Relaxed structures: Pbcn Mo2C(010) on P21212 Pd7Se4(010)

3 cells of Mo2C(010) on 2 of Pd7Se4(010), with [001] along [001]; the film is strained by +2.1% and −1.3% in the plane and −0.2% along its normal. The learned potential PET-MAD placed the film on the substrate, for up to three pairs of terminations. DFT then relaxed up to 6 Å on each side of the interface, with the rest of the substrate held and the rest of the film rigid, and the same atoms of each slab alone.

The interface (24 C, 48 Mo, 42 Pd and 24 Se atoms), relaxed in r2SCAN+rVV10:
138
Lattice="5.3149 0 0 0 13.9756 0 0 0 40.32" pbc="T T F"
Se 1.073 2.273 7.062
Se 1.073 9.261 7.062
Pd 2.677 4.08 7.409
Pd 2.677 11.068 7.409
Se 4.343 5.826 7.666
Se 4.343 12.814 7.666
Pd 2.657 0.608 7.801
Pd 2.657 7.596 7.801
Pd 4.564 2.535 8.623
Pd 4.564 9.523 8.623
Pd 0.734 4.812 9.12
Pd 0.734 11.8 9.12
Se 2.693 3.479 9.928
Se 2.693 10.467 9.928
Se 1.721 6.947 9.981
Pd 4.362 6.966 9.991
Se 1.721 13.935 9.981
Pd 4.362 13.954 9.991
Pd 0.82 2.156 10.834
Pd 0.82 9.143 10.834
Pd 4.452 4.384 11.324
Pd 4.452 11.372 11.324
Se 4.338 1.223 12.226
Se 4.338 8.21 12.226
Pd 2.692 6.382 12.287
Pd 2.692 13.37 12.287
Pd 2.623 2.888 12.781
Se 0.977 4.716 12.842
Pd 2.623 9.876 12.781
Se 0.977 11.704 12.842
Pd 0.861 0.884 13.743
Pd 0.861 7.872 13.743
Pd 4.523 5.668 14.255
Pd 4.523 12.655 14.255
Se 2.655 0 15.109
Pd 0.939 3.494 15.109
Se 3.565 3.494 15.109
Se 2.655 6.988 15.109
Pd 0.939 10.482 15.109
Se 3.565 10.482 15.109
Pd 4.523 1.32 15.962
Pd 4.523 8.308 15.962
Pd 0.851 13.07 16.39
Pd 0.866 6.176 16.544
Se 0.949 2.304 17.349
Pd 2.666 11.051 17.326
Pd 2.577 4.175 17.405
Se 0.928 9.307 17.447
Se 4.324 12.75 17.883
Pd 2.633 0.559 17.956
Se 4.264 5.867 18.004
Pd 2.771 7.796 18.037
Pd 4.303 2.519 18.823
Pd 4.592 10.085 19.085
Pd 1.069 12.186 19.132
Pd 0.558 4.641 19.383
Se 2.472 3.283 20.237
Se 1.117 0.422 20.266
Pd 1.709 8.959 20.392
Se 2.805 11.078 20.504
Se 1.263 6.6 20.75
Pd 4.325 7.908 20.661
Pd 3.439 0.574 21.363
Pd 0.151 2.597 21.375
Pd 3.516 5.283 21.365
Pd 5.2 11.809 21.452
Mo 0.851 0.254 22.75
C 4.478 3.947 22.681
Mo 0.873 5.041 22.731
C 4.374 8.542 22.654
C 4.368 13.234 22.721
Mo 2.68 2.9 22.779
Mo 2.607 7.557 22.786
Mo 0.763 9.6 22.799
Mo 2.614 12.146 22.773
Mo 3.477 0.431 24.246
C 1.746 1.585 24.166
Mo 5.311 2.731 24.206
Mo 3.474 5.097 24.226
C 1.721 6.269 24.191
C 1.739 10.869 24.17
Mo 0.002 12.039 24.247
Mo 5.295 7.446 24.289
Mo 3.478 9.723 24.274
Mo 0.849 0.411 25.719
C 4.398 1.594 25.73
Mo 2.651 2.783 25.705
Mo 0.816 5.04 25.675
C 4.39 6.231 25.739
Mo 2.648 7.443 25.706
Mo 0.821 9.704 25.717
C 4.389 10.908 25.748
Mo 2.64 12.096 25.689
Mo 3.483 0.441 27.244
Mo 5.303 2.731 27.248
Mo 3.47 5.095 27.246
Mo 5.296 7.39 27.246
Mo 3.476 9.755 27.249
Mo 5.312 12.051 27.248
C 1.725 3.919 27.252
C 1.732 8.569 27.259
C 1.742 13.23 27.258
Mo 0.818 0.446 28.727
Mo 2.65 2.728 28.729
C 4.391 3.917 28.735
Mo 0.818 5.105 28.727
Mo 2.65 7.386 28.729
C 4.391 8.575 28.735
Mo 0.818 9.763 28.727
Mo 2.65 12.045 28.729
C 4.391 13.233 28.735
C 1.732 1.587 30.244
C 1.732 6.245 30.244
C 1.732 10.904 30.244
Mo 3.471 0.406 30.265
Mo 5.307 2.768 30.266
Mo 3.471 5.064 30.265
Mo 5.307 7.427 30.266
Mo 3.471 9.723 30.265
Mo 5.307 12.085 30.266
Mo 0.813 0.399 31.73
Mo 2.651 2.772 31.731
Mo 0.813 5.058 31.73
Mo 2.651 7.431 31.731
Mo 0.813 9.716 31.73
Mo 2.651 12.089 31.731
C 4.388 1.585 31.784
C 4.388 6.244 31.784
C 4.388 10.902 31.784
Mo 3.47 0.216 33.09
Mo 5.309 2.955 33.089
Mo 3.47 4.875 33.09
Mo 5.309 7.613 33.089
Mo 3.47 9.533 33.09
Mo 5.309 12.272 33.089
C 1.733 3.915 33.325
C 1.733 8.574 33.325
C 1.733 13.232 33.325

The strained slab of Pbcn Mo2C(010) alone (24 C and 48 Mo atoms), relaxed in r2SCAN+rVV10:
72
Lattice="5.3149 0 0 0 13.9756 0 0 0 24" pbc="T T F"
C 4.376 3.914 6.643
C 4.376 8.573 6.643
C 4.376 13.231 6.643
Mo 0.832 0.159 6.823
Mo 2.606 3.01 6.823
Mo 0.832 4.817 6.823
Mo 2.606 7.669 6.823
Mo 0.832 9.476 6.823
Mo 2.606 12.327 6.823
C 1.718 1.585 8.129
C 1.718 6.243 8.129
C 1.719 10.902 8.129
Mo 3.439 0.37 8.289
Mo 5.313 2.799 8.289
Mo 3.439 5.029 8.289
Mo 5.313 7.457 8.289
Mo 3.439 9.688 8.289
Mo 5.313 12.116 8.289
Mo 0.806 0.393 9.695
C 4.376 1.585 9.731
Mo 2.631 2.777 9.695
Mo 0.806 5.051 9.695
C 4.376 6.243 9.731
Mo 2.631 7.435 9.695
Mo 0.806 9.71 9.695
C 4.376 10.902 9.731
Mo 2.631 12.094 9.695
Mo 3.462 0.441 11.254
Mo 5.289 2.729 11.254
C 1.718 3.914 11.252
Mo 3.462 5.099 11.254
Mo 5.289 7.388 11.254
C 1.718 8.572 11.252
Mo 3.462 9.758 11.254
Mo 5.289 12.046 11.254
C 1.719 13.231 11.252
Mo 0.803 0.444 12.732
Mo 2.635 2.726 12.734
C 4.376 3.915 12.74
Mo 0.803 5.103 12.732
Mo 2.635 7.384 12.734
C 4.376 8.573 12.74
Mo 0.803 9.761 12.732
Mo 2.635 12.043 12.734
C 4.376 13.232 12.74
C 1.717 1.585 14.249
C 1.717 6.244 14.249
C 1.717 10.902 14.249
Mo 3.456 0.404 14.27
Mo 5.292 2.766 14.271
Mo 3.456 5.062 14.27
Mo 5.292 7.425 14.271
Mo 3.456 9.721 14.27
Mo 5.292 12.083 14.271
Mo 0.798 0.398 15.735
Mo 2.636 2.771 15.736
Mo 0.798 5.056 15.735
Mo 2.636 7.429 15.736
Mo 0.798 9.714 15.735
Mo 2.636 12.088 15.736
C 4.373 1.583 15.789
C 4.373 6.242 15.789
C 4.373 10.9 15.789
Mo 3.455 0.214 17.095
Mo 5.294 2.953 17.094
Mo 3.455 4.873 17.095
Mo 5.294 7.611 17.094
Mo 3.455 9.531 17.095
Mo 5.294 12.27 17.094
C 1.718 3.913 17.33
C 1.718 8.572 17.33
C 1.718 13.23 17.33

The interface (24 C, 48 Mo, 42 Pd and 24 Se atoms), relaxed in r2SCAN+rVV10:
138
Lattice="5.3149 0 0 0 13.9756 0 0 0 40.32" pbc="T T F"
Se 1.073 2.273 7.06
Se 1.073 9.261 7.06
Pd 2.677 4.08 7.408
Pd 2.677 11.068 7.408
Se 4.343 5.826 7.665
Se 4.343 12.814 7.665
Pd 2.657 0.608 7.8
Pd 2.657 7.596 7.8
Pd 4.564 2.535 8.622
Pd 4.564 9.523 8.622
Pd 0.734 4.812 9.118
Pd 0.734 11.8 9.118
Se 2.693 3.479 9.927
Se 2.693 10.467 9.927
Se 1.721 6.947 9.979
Pd 4.362 6.966 9.989
Se 1.721 13.935 9.979
Pd 4.362 13.954 9.989
Pd 0.82 2.156 10.833
Pd 0.82 9.143 10.833
Pd 4.452 4.384 11.322
Pd 4.452 11.372 11.322
Se 4.338 1.223 12.225
Se 4.338 8.21 12.225
Pd 2.692 6.382 12.286
Pd 2.692 13.37 12.286
Pd 2.623 2.888 12.779
Se 0.977 4.716 12.84
Pd 2.623 9.876 12.779
Se 0.977 11.704 12.84
Pd 0.861 0.884 13.742
Pd 0.861 7.872 13.742
Pd 4.523 5.668 14.254
Pd 4.523 12.655 14.254
Se 2.655 0 15.107
Pd 0.939 3.494 15.107
Se 3.565 3.494 15.107
Se 2.655 6.988 15.107
Pd 0.939 10.482 15.107
Se 3.565 10.482 15.107
Pd 4.523 1.32 15.96
Pd 4.523 8.308 15.96
Pd 0.833 13.075 16.383
Pd 0.873 6.192 16.556
Se 0.977 2.32 17.316
Pd 2.624 4.196 17.345
Pd 2.611 11.075 17.328
Se 0.877 9.339 17.487
Pd 2.631 0.56 17.932
Se 4.301 12.734 17.879
Se 4.264 5.89 18.013
Pd 2.748 7.831 18.061
Pd 4.314 2.552 18.76
Pd 4.537 10.199 19.117
Pd 1.099 12.328 19.157
Pd 0.696 4.666 19.281
Se 2.472 3.192 20.224
Se 0.626 0.589 20.266
Pd 1.473 9.012 20.409
Se 2.661 11.083 20.545
Pd 4.056 7.984 20.649
Se 0.973 6.663 20.802
Pd 3.025 0.591 21.303
Pd 5.247 2.898 21.37
Pd 3.18 5.37 21.356
Pd 5.023 12.05 21.409
C 4.079 8.698 22.615
Mo 0.446 0.553 22.742
C 4.153 4.101 22.744
Mo 2.456 2.922 22.761
Mo 2.406 7.578 22.835
Mo 0.378 9.854 22.803
Mo 2.444 12.112 22.834
C 4.066 13.376 22.753
Mo 0.444 5.342 22.885
Mo 3.122 0.655 24.159
Mo 5.068 2.807 24.15
C 1.444 4.075 24.155
Mo 3.161 5.322 24.187
Mo 4.979 7.535 24.218
C 1.424 8.77 24.193
Mo 3.19 9.972 24.172
Mo 5.052 12.139 24.188
C 1.435 13.381 24.152
C 4.093 1.741 25.703
C 4.083 6.399 25.745
Mo 2.313 7.606 25.734
C 4.083 11.069 25.737
Mo 0.535 0.531 25.765
Mo 2.34 2.952 25.762
Mo 0.528 5.192 25.755
Mo 0.53 9.871 25.754
Mo 2.324 12.272 25.761
Mo 3.18 0.547 27.186
C 1.432 1.749 27.208
Mo 4.995 2.932 27.192
Mo 3.167 5.205 27.205
C 1.428 6.407 27.202
Mo 5.002 7.601 27.191
Mo 3.176 9.872 27.195
C 1.431 11.063 27.212
Mo 5.004 12.268 27.203
C 4.087 4.075 28.741
C 4.087 8.734 28.741
C 4.087 13.392 28.741
Mo 0.515 0.606 28.751
Mo 2.345 2.883 28.756
Mo 0.515 5.265 28.751
Mo 2.345 7.541 28.756
Mo 0.515 9.923 28.751
Mo 2.345 12.2 28.756
Mo 3.197 0.613 30.207
Mo 4.979 2.878 30.21
C 1.43 4.077 30.203
Mo 3.197 5.272 30.207
Mo 4.979 7.536 30.21
C 1.43 8.736 30.203
Mo 3.197 9.93 30.207
Mo 4.979 12.195 30.21
C 1.43 13.394 30.203
Mo 0.517 0.494 31.785
C 4.093 1.746 31.806
Mo 2.354 2.999 31.783
Mo 0.517 5.153 31.785
C 4.093 6.404 31.806
Mo 2.354 7.657 31.783
Mo 0.517 9.811 31.785
C 4.093 11.062 31.806
Mo 2.354 12.316 31.783
Mo 3.009 0.514 32.996
Mo 5.18 2.977 32.995
Mo 3.009 5.173 32.996
Mo 5.18 7.635 32.995
Mo 3.009 9.831 32.996
Mo 5.18 12.293 32.995
C 1.436 1.744 33.314
C 1.436 6.403 33.314
C 1.436 11.061 33.314

The strained slab of Pbcn Mo2C(010) alone (24 C and 48 Mo atoms), relaxed in r2SCAN+rVV10:
72
Lattice="5.3149 0 0 0 13.9756 0 0 0 24" pbc="T T F"
C 4.064 4.089 6.687
C 4.064 8.748 6.688
C 4.064 13.406 6.688
Mo 0.325 0.679 6.979
Mo 2.487 2.84 6.979
Mo 0.325 5.338 6.979
Mo 2.487 7.499 6.979
Mo 0.325 9.996 6.979
Mo 2.487 12.158 6.979
Mo 3.143 0.685 8.168
Mo 4.984 2.835 8.169
C 1.406 4.089 8.152
Mo 3.143 5.343 8.168
Mo 4.984 7.493 8.169
C 1.406 8.748 8.152
Mo 3.143 10.002 8.168
Mo 4.984 12.152 8.169
C 1.406 13.406 8.152
C 4.063 1.76 9.74
C 4.063 6.418 9.739
C 4.063 11.077 9.739
Mo 0.533 0.53 9.781
Mo 2.277 2.99 9.781
Mo 0.533 5.188 9.781
Mo 2.277 7.648 9.781
Mo 0.533 9.847 9.781
Mo 2.277 12.307 9.781
Mo 3.158 0.571 11.222
C 1.405 1.76 11.227
Mo 4.967 2.948 11.222
Mo 3.158 5.23 11.222
C 1.405 6.419 11.227
Mo 4.967 7.606 11.222
Mo 3.158 9.888 11.222
C 1.405 11.077 11.227
Mo 4.967 12.265 11.222
Mo 0.49 0.62 12.773
Mo 2.321 2.897 12.778
C 4.063 4.089 12.763
Mo 0.49 5.279 12.773
Mo 2.321 7.555 12.778
C 4.063 8.748 12.763
Mo 0.49 9.937 12.773
Mo 2.321 12.214 12.778
C 4.063 13.406 12.763
Mo 3.173 0.627 14.229
Mo 4.954 2.892 14.232
C 1.405 4.091 14.225
Mo 3.173 5.285 14.229
Mo 4.954 7.55 14.232
C 1.405 8.75 14.225
Mo 3.173 9.944 14.229
Mo 4.954 12.209 14.232
C 1.405 13.408 14.225
Mo 0.493 0.508 15.806
C 4.068 1.759 15.828
Mo 2.329 3.013 15.805
Mo 0.493 5.166 15.806
C 4.068 6.418 15.828
Mo 2.329 7.671 15.805
Mo 0.493 9.825 15.806
C 4.068 11.076 15.828
Mo 2.329 12.33 15.805
Mo 2.985 0.528 17.018
Mo 5.155 2.99 17.017
Mo 2.985 5.186 17.018
Mo 5.155 7.649 17.017
Mo 2.985 9.845 17.018
Mo 5.155 12.307 17.017
C 1.411 1.758 17.336
C 1.411 6.417 17.336
C 1.411 11.075 17.336

The interface (24 C, 48 Mo, 42 Pd and 24 Se atoms), relaxed in r2SCAN+rVV10:
138
Lattice="5.3149 0 0 0 13.9756 0 0 0 40.32" pbc="T T F"
Pd 0.593 1.115 6.927
Pd 0.593 8.103 6.927
Pd 4.529 5.773 7.378
Pd 4.529 12.761 7.378
Se 2.558 0.121 7.749
Se 2.558 7.109 7.749
Se 3.452 3.689 8.003
Se 3.452 10.677 8.003
Pd 0.759 3.623 8.2
Pd 0.759 10.611 8.2
Pd 4.24 1.47 8.952
Pd 4.24 8.457 8.952
Pd 0.932 6.243 9.354
Pd 0.932 13.231 9.354
Se 0.94 2.231 10.296
Pd 2.66 4.105 10.343
Se 0.94 9.219 10.296
Pd 2.66 11.093 10.343
Pd 2.666 0.619 10.949
Se 4.385 5.811 10.889
Pd 2.666 7.606 10.949
Se 4.385 12.799 10.889
Pd 4.464 2.591 11.837
Pd 4.464 9.578 11.837
Pd 0.792 4.814 12.318
Pd 0.792 11.802 12.318
Se 1.75 0 13.171
Pd 4.376 0 13.171
Se 2.66 3.494 13.171
Se 1.75 6.988 13.171
Pd 4.376 6.988 13.171
Se 2.66 10.482 13.171
Pd 0.792 2.174 14.024
Pd 0.792 9.162 14.024
Pd 4.454 4.378 14.537
Pd 4.454 11.366 14.537
Se 4.338 1.223 15.438
Se 4.338 8.21 15.438
Pd 2.692 6.382 15.499
Pd 2.692 13.37 15.499
Pd 2.623 2.888 15.992
Pd 2.623 9.876 15.992
Se 0.977 4.716 16.053
Se 0.977 11.704 16.053
Pd 0.842 0.898 16.946
Pd 0.908 7.864 16.973
Pd 4.5 12.583 17.421
Pd 4.512 5.735 17.543
Se 2.705 0.03 18.166
Se 3.517 3.514 18.227
Pd 0.957 3.537 18.312
Se 3.54 10.413 18.345
Pd 0.95 10.481 18.328
Se 2.667 7.062 18.479
Pd 4.46 1.381 19.131
Pd 4.655 8.288 19.224
Pd 0.948 13.054 19.435
Pd 0.982 5.989 19.822
Pd 2.728 3.304 20.72
Pd 2.625 11.19 20.718
Se 0.744 1.809 20.878
Se 0.638 9.675 20.852
Se 4.546 12.799 21.029
Pd 2.687 0.359 21.13
Se 4.667 4.804 21.05
Pd 3.402 8.544 21.563
C 2.692 2.75 22.828
Mo 0.884 3.701 22.837
C 2.595 7.17 22.818
Mo 4.434 10.816 22.828
C 2.611 11.754 22.823
Mo 0.968 12.929 22.842
Mo 4.413 1.625 22.851
Mo 0.832 8.234 22.882
Mo 4.409 6.24 22.993
C 0.004 0.275 24.187
Mo 1.77 1.428 24.306
C 0.019 4.907 24.334
C 5.302 9.556 24.277
Mo 3.576 13.06 24.308
Mo 3.587 3.752 24.427
Mo 1.746 6.104 24.424
Mo 3.522 8.426 24.383
Mo 1.716 10.744 24.409
C 2.66 0.26 25.805
Mo 4.418 1.445 25.776
Mo 0.916 3.716 25.809
Mo 4.403 6.117 25.841
Mo 0.889 8.378 25.808
Mo 4.391 10.79 25.788
Mo 0.902 13.052 25.771
C 2.649 4.922 25.885
C 2.646 9.573 25.875
Mo 1.752 1.409 27.325
Mo 1.735 10.741 27.346
C 5.306 11.923 27.344
Mo 3.551 13.08 27.319
C 5.311 2.57 27.354
Mo 3.572 3.764 27.36
Mo 1.73 6.06 27.377
C 5.311 7.263 27.376
Mo 3.563 8.441 27.373
Mo 4.393 1.402 28.833
C 2.651 2.59 28.841
Mo 0.91 3.779 28.835
Mo 4.393 6.061 28.833
C 2.651 7.249 28.841
Mo 0.91 8.438 28.835
Mo 4.393 10.719 28.833
C 2.651 11.907 28.841
Mo 0.91 13.096 28.835
C 5.307 0.261 30.35
C 5.307 4.92 30.35
C 5.307 9.578 30.35
Mo 1.732 1.442 30.371
Mo 3.567 3.739 30.372
Mo 1.732 6.101 30.371
Mo 3.567 8.397 30.372
Mo 1.732 10.759 30.371
Mo 3.567 13.056 30.372
Mo 4.389 1.449 31.836
Mo 0.912 3.734 31.837
Mo 4.389 6.107 31.836
Mo 0.912 8.393 31.837
Mo 4.389 10.766 31.836
Mo 0.912 13.051 31.837
C 2.649 0.263 31.89
C 2.649 4.921 31.89
C 2.649 9.58 31.89
Mo 1.731 1.632 33.197
Mo 3.57 3.552 33.195
Mo 1.731 6.29 33.197
Mo 3.57 8.211 33.195
Mo 1.731 10.949 33.197
Mo 3.57 12.869 33.195
C 5.308 2.592 33.431
C 5.308 7.25 33.431
C 5.308 11.909 33.431
